Relaxed structures: RbAg2AuS2

In RbAg2AuS2, every Rb atom was replaced by K, Cs or Tl. Each began in the structure of RbAg2AuS2, and the atoms and the lattice relaxed within its symmetry.

RbAg2AuS2 (C2/c), relaxed in r2SCAN (VASP):
{"group": "C2/c", "cell": {"a": 10.114, "b": 5.952, "c": 11.318, "beta": 90.95}, "sites": [["Ag", "4a", 0, 0, 0], ["Ag", "4d", 0.25, 0.25, 0.5], ["Au", "4c", 0.25, 0.25, 0], ["Rb", "4e", 0, 0.4955, 0.25], ["S", "8f", 0.1688, 0.0081, 0.8536]]}

KAg2AuS2 (C2/c), relaxed in PBEsol (VASP):
{"group": "C2/c", "cell": {"a": 9.917, "b": 5.833, "c": 10.792, "beta": 90.55}, "sites": [["Ag", "4a", 0, 0, 0], ["Ag", "4d", 0.25, 0.25, 0.5], ["Au", "4c", 0.25, 0.25, 0], ["K", "4e", 0, 0.4998, 0.75], ["S", "8f", 0.1694, 0.0068, 0.8455]]}

CsAg2AuS2 (C2/c), relaxed in PBEsol (VASP):
{"group": "C2/c", "cell": {"a": 10.091, "b": 5.898, "c": 11.941, "beta": 90.9}, "sites": [["Ag", "4a", 0, 0, 0], ["Ag", "4d", 0.25, 0.25, 0.5], ["Au", "4c", 0.25, 0.25, 0], ["Cs", "4e", 0, 0.4943, 0.25], ["S", "8f", 0.1675, 0.0064, 0.8631]]}

TlAg2AuS2 (C2/c), relaxed in PBEsol (VASP):
{"group": "C2/c", "cell": {"a": 9.947, "b": 5.863, "c": 9.927, "beta": 91.05}, "sites": [["Ag", "4a", 0, 0, 0], ["Ag", "4d", 0.25, 0.25, 0.5], ["Au", "4c", 0.25, 0.25, 0], ["S", "8f", 0.1684, 0.0068, 0.8328], ["Tl", "4e", 0, 0.4876, 0.75]]}

CsAg2AuS2 (C2/c), held on the lattice of RbAg2AuS2, relaxed in r2SCAN (VASP):
{"group": "C2/c", "cell": {"a": 10.113, "b": 5.952, "c": 11.322, "beta": 90.95}, "sites": [["Ag", "4a", 0, 0, 0], ["Ag", "4d", 0.25, 0.25, 0.5], ["Au", "4c", 0.25, 0.25, 0], ["Cs", "4e", 0, 0.4934, 0.25], ["S", "8f", 0.1683, 0.0076, 0.8546]]}

CsAg2AuS2 (C2/c), held on the lattice of RbAg2AuS2, relaxed in PBEsol (VASP):
{"group": "C2/c", "cell": {"a": 10.001, "b": 5.857, "c": 11.24, "beta": 90.76}, "sites": [["Ag", "4a", 0, 0, 0], ["Ag", "4d", 0.25, 0.25, 0.5], ["Au", "4c", 0.25, 0.25, 0], ["Cs", "4e", 0, 0.4944, 0.25], ["S", "8f", 0.1678, 0.0062, 0.8537]]}
